Relaxed structures from a DFT study of Zr(CH3)Cp adsorbed on Si-terminated ZrSi2(021) (axes c < a < b)

They can include metastable forms and reference structures, such as a clean host or a free molecule. Learned potentials proposed many of the starting structures, and made any amorphous part.

A slab (C6H8Si36Zr19), relaxed in rev-vdW-DF2 with the first 30 atoms held:
69
Lattice="9.9472 0 0 -3.7619 9.2084 0 0 0 27.5" pbc="T T F"
Si 2.498 0.55 6
Si 4.559 3.619 6
Si 6.621 6.689 6
Si 7.399 1.712 6.352
Si -0.487 4.781 6.352
Si 1.575 7.851 6.352
Zr 9.669 0.187 7.045
Zr 1.783 3.256 7.045
Zr 3.845 6.326 7.045
Zr 4.782 1.242 7.301
Zr 6.844 4.311 7.301
Zr -1.041 7.381 7.301
Si -0.833 2.787 7.993
Si 1.229 5.856 7.993
Si 3.291 8.926 7.993
Si 2.007 0.879 8.345
Si 4.068 3.949 8.345
Si 6.13 7.018 8.345
Si 5.917 2.707 9.291
Si -1.969 5.777 9.291
Si 0.093 8.846 9.291
Si 8.756 0.8 9.642
Si 0.871 3.869 9.642
Si 2.932 6.939 9.642
Zr 3.141 2.345 10.335
Zr 5.202 5.414 10.335
Zr -2.683 8.484 10.335
Zr 6.14 0.33 10.591
Zr 8.202 3.4 10.591
Zr 0.316 6.469 10.591
Si 0.515 1.884 11.252
Si 2.58 4.953 11.266
Si 4.635 8.028 11.278
Si 5.409 3.053 11.649
Si -2.475 6.12 11.675
Si -0.43 9.19 11.656
Si 7.182 1.816 12.597
Si -0.634 4.874 12.583
Si 1.396 8.007 12.583
Si 2.177 2.932 12.965
Si 4.351 6.037 13.023
Si -3.577 9.029 13.001
Zr 4.503 1.413 13.646
Zr 6.67 4.451 13.649
Zr 1.674 5.65 13.739
Zr -1.259 7.514 13.664
Zr -0.471 2.424 13.783
Zr 3.724 8.627 13.848
Si 1.867 0.941 14.493
Si 3.95 4.074 14.47
Si 5.978 7.157 14.563
Si 6.972 1.956 14.938
Si 1.19 8.111 14.927
Si -0.708 4.955 14.963
Zr 1.615 3.208 15.906
H 4.359 5.548 16.303
C 3.854 4.567 16.384
H 2.908 4.851 16.9
H -0.272 0.782 16.975
H 4.457 3.919 17.039
H -1.305 3.238 17.319
C 0.247 1.641 17.396
C -0.293 2.936 17.572
H 2.268 0.803 17.889
C 1.587 1.652 17.882
C 0.711 3.765 18.155
C 1.867 2.955 18.366
H 0.59 4.808 18.438
H 2.799 3.279 18.823

A slab (C6H8Si36Zr19), relaxed in rev-vdW-DF2 with the first 30 atoms held:
69
Lattice="9.9472 0 0 -3.7619 9.2084 0 0 0 27.5" pbc="T T F"
Si 2.498 0.55 6
Si 4.559 3.619 6
Si 6.621 6.689 6
Si 7.399 1.712 6.352
Si -0.487 4.781 6.352
Si 1.575 7.851 6.352
Zr 9.669 0.187 7.045
Zr 1.783 3.256 7.045
Zr 3.845 6.326 7.045
Zr 4.782 1.242 7.301
Zr 6.844 4.311 7.301
Zr -1.041 7.381 7.301
Si -0.833 2.787 7.993
Si 1.229 5.856 7.993
Si 3.291 8.926 7.993
Si 2.007 0.879 8.345
Si 4.068 3.949 8.345
Si 6.13 7.018 8.345
Si 5.917 2.707 9.291
Si -1.969 5.777 9.291
Si 0.093 8.846 9.291
Si 8.756 0.8 9.642
Si 0.871 3.869 9.642
Si 2.932 6.939 9.642
Zr 3.141 2.345 10.335
Zr 5.202 5.414 10.335
Zr -2.683 8.484 10.335
Zr 6.14 0.33 10.591
Zr 8.202 3.4 10.591
Zr 0.316 6.469 10.591
Si 0.507 1.882 11.278
Si 2.576 4.947 11.266
Si 4.636 8.019 11.252
Si 5.405 3.046 11.649
Si -2.484 6.131 11.656
Si -0.416 9.185 11.675
Si 7.221 1.873 12.596
Si -0.698 4.888 12.583
Si 1.434 7.952 12.583
Si 2.243 2.897 13.024
Si 4.295 6.085 12.964
Si -3.524 9.105 13.001
Zr 4.588 1.35 13.648
Zr 6.581 4.505 13.645
Zr 1.59 5.522 13.74
Zr -1.245 7.532 13.664
Zr -0.392 2.498 13.849
Zr 3.765 8.727 13.783
Si 3.909 4.012 14.469
Si 6.022 7.123 14.49
Si 1.822 0.968 14.564
Si 7.012 2.015 14.938
Si -0.873 5.039 14.927
Si 1.332 7.99 14.964
Zr 3.833 6.499 15.907
H 2.719 3.069 16.311
C 3.433 3.911 16.388
H 2.812 4.676 16.908
H 4.267 3.601 17.035
H 5.393 9.151 16.967
H 2.729 9.203 17.313
C 4.788 8.352 17.39
C 3.385 8.376 17.568
H 6.314 6.786 17.884
C 5.274 7.104 17.878
C 2.987 7.138 18.155
C 4.167 6.364 18.367
H 1.973 6.864 18.442
H 4.211 5.38 18.827

A slab (C6H8Si36Zr19), relaxed in rev-vdW-DF2 with the first 30 atoms held:
69
Lattice="9.9472 0 0 -3.7619 9.2084 0 0 0 27.5" pbc="T T F"
Si 2.498 0.55 6
Si 4.559 3.619 6
Si 6.621 6.689 6
Si 7.399 1.712 6.352
Si -0.487 4.781 6.352
Si 1.575 7.851 6.352
Zr 9.669 0.187 7.045
Zr 1.783 3.256 7.045
Zr 3.845 6.326 7.045
Zr 4.782 1.242 7.301
Zr 6.844 4.311 7.301
Zr -1.041 7.381 7.301
Si -0.833 2.787 7.993
Si 1.229 5.856 7.993
Si 3.291 8.926 7.993
Si 2.007 0.879 8.345
Si 4.068 3.949 8.345
Si 6.13 7.018 8.345
Si 5.917 2.707 9.291
Si -1.969 5.777 9.291
Si 0.093 8.846 9.291
Si 8.756 0.8 9.642
Si 0.871 3.869 9.642
Si 2.932 6.939 9.642
Zr 3.141 2.345 10.335
Zr 5.202 5.414 10.335
Zr -2.683 8.484 10.335
Zr 6.14 0.33 10.591
Zr 8.202 3.4 10.591
Zr 0.316 6.469 10.591
Si 0.519 1.883 11.266
Si 2.573 4.958 11.278
Si 4.639 8.023 11.252
Si -0.414 9.192 11.649
Si 5.41 3.05 11.675
Si -2.491 6.12 11.656
Si 7.252 1.805 12.583
Si -0.665 4.937 12.583
Si 1.359 7.954 12.597
Si 2.29 2.967 13.023
Si 4.309 5.958 13
Si -3.647 9.07 12.965
Zr 4.609 1.381 13.649
Zr -1.32 7.552 13.646
Zr -0.387 2.579 13.739
Zr 6.627 4.443 13.665
Zr 1.663 5.557 13.849
Zr 3.653 8.562 13.783
Si 1.889 1.004 14.47
Si 5.991 7.078 14.492
Si 3.917 4.087 14.563
Si -0.872 5.041 14.927
Si 1.149 8.094 14.938
Si 7.178 1.884 14.963
Zr 9.504 0.135 15.905
H 2.299 2.474 16.306
C 1.797 1.492 16.386
H 0.851 1.773 16.904
H 2.402 0.843 17.037
H 3.839 6.923 16.967
H 6.589 0.176 17.33
C 4.367 7.775 17.39
C 3.838 9.073 17.578
H 6.383 6.918 17.869
C 5.709 7.772 17.87
C 8.613 0.682 18.161
C 6.001 9.07 18.361
H 8.502 1.725 18.452
H 0.753 0.175 18.815

A slab (C6H8Si36Zr19), relaxed in rev-vdW-DF2 with the first 30 atoms held:
69
Lattice="9.9472 0 0 -3.7619 9.2084 0 0 0 27.5" pbc="T T F"
Si 2.498 0.55 6
Si 4.559 3.619 6
Si 6.621 6.689 6
Si 7.399 1.712 6.352
Si -0.487 4.781 6.352
Si 1.575 7.851 6.352
Zr 9.669 0.187 7.045
Zr 1.783 3.256 7.045
Zr 3.845 6.326 7.045
Zr 4.782 1.242 7.301
Zr 6.844 4.311 7.301
Zr -1.041 7.381 7.301
Si -0.833 2.787 7.993
Si 1.229 5.856 7.993
Si 3.291 8.926 7.993
Si 2.007 0.879 8.345
Si 4.068 3.949 8.345
Si 6.13 7.018 8.345
Si 5.917 2.707 9.291
Si -1.969 5.777 9.291
Si 0.093 8.846 9.291
Si 8.756 0.8 9.642
Si 0.871 3.869 9.642
Si 2.932 6.939 9.642
Zr 3.141 2.345 10.335
Zr 5.202 5.414 10.335
Zr -2.683 8.484 10.335
Zr 6.14 0.33 10.591
Zr 8.202 3.4 10.591
Zr 0.316 6.469 10.591
Si 2.578 4.947 11.241
Si 0.504 1.882 11.257
Si 4.634 8.023 11.272
Si 5.411 3.055 11.665
Si -2.461 6.102 11.667
Si -0.416 9.187 11.66
Si 7.215 1.816 12.601
Si -0.609 4.854 12.592
Si 1.403 8.011 12.595
Si 2.229 2.985 12.973
Si 4.383 6.041 12.982
Si -3.575 9.013 12.972
Zr -1.236 7.474 13.647
Zr 4.523 1.435 13.688
Zr 6.674 4.456 13.662
Zr -0.436 2.404 13.801
Zr 1.724 5.665 13.759
Zr 3.732 8.625 13.838
Si 1.884 0.904 14.439
Si 4.001 4.094 14.463
Si 5.962 7.107 14.565
Si 6.965 1.961 14.946
Si 1.202 8.12 14.944
Si -0.675 4.944 14.97
H -0.503 1.358 15.736
C 0.606 1.206 15.935
Zr 1.865 3.458 15.878
H 0.599 0.15 16.272
H 0.838 1.754 16.876
H 3.265 6.101 17.073
C 2.767 5.218 17.466
H 0.641 5.877 17.616
H 4.453 3.757 17.686
C 3.393 3.979 17.788
C 1.386 5.098 17.754
C 1.143 3.786 18.243
C 2.395 3.092 18.27
H 2.562 2.077 18.627
H 0.182 3.398 18.574

A slab (C6H8Si36Zr19), relaxed in rev-vdW-DF2 with the first 30 atoms held:
69
Lattice="9.9472 0 0 -3.7619 9.2084 0 0 0 27.5" pbc="T T F"
Si 2.498 0.55 6
Si 4.559 3.619 6
Si 6.621 6.689 6
Si 7.399 1.712 6.352
Si -0.487 4.781 6.352
Si 1.575 7.851 6.352
Zr 9.669 0.187 7.045
Zr 1.783 3.256 7.045
Zr 3.845 6.326 7.045
Zr 4.782 1.242 7.301
Zr 6.844 4.311 7.301
Zr -1.041 7.381 7.301
Si -0.833 2.787 7.993
Si 1.229 5.856 7.993
Si 3.291 8.926 7.993
Si 2.007 0.879 8.345
Si 4.068 3.949 8.345
Si 6.13 7.018 8.345
Si 5.917 2.707 9.291
Si -1.969 5.777 9.291
Si 0.093 8.846 9.291
Si 8.756 0.8 9.642
Si 0.871 3.869 9.642
Si 2.932 6.939 9.642
Zr 3.141 2.345 10.335
Zr 5.202 5.414 10.335
Zr -2.683 8.484 10.335
Zr 6.14 0.33 10.591
Zr 8.202 3.4 10.591
Zr 0.316 6.469 10.591
Si 0.508 1.883 11.314
Si 2.565 4.95 11.28
Si 4.635 8.019 11.265
Si 5.432 3.045 11.648
Si -0.413 9.192 11.647
Si -2.475 6.107 11.656
Si 7.287 1.805 12.572
Si -0.647 4.873 12.596
Si 1.4 7.961 12.584
Si 2.27 2.959 13.013
Si 4.298 5.972 12.977
Si -3.566 9.109 13
Zr 4.593 1.398 13.592
Zr 6.634 4.428 13.648
Zr -1.267 7.541 13.617
Zr 3.719 8.61 13.811
Zr 1.67 5.573 13.861
Zr -0.385 2.488 13.993
Si 5.94 7.034 14.446
Si 2.035 0.96 14.483
Si 3.894 4.071 14.554
Si 6.987 1.91 14.907
Si -0.875 5.128 14.909
Si 1.209 8.127 14.92
Zr -3.593 9.185 16.049
H -0.514 3.178 16.13
C -0.262 2.189 16.59
H -1.018 7.468 16.938
H 0.645 2.424 17.174
H 6.581 6.166 17.198
H 8.837 2.039 17.287
C -1.916 7.856 17.413
C 6.796 7.171 17.551
C -2.047 9.13 18.028
H 2.49 0.683 18.082
C 5.895 8.027 18.241
H 4.863 7.792 18.493
C 0.4 0.022 18.551
H -0.012 0.872 19.089
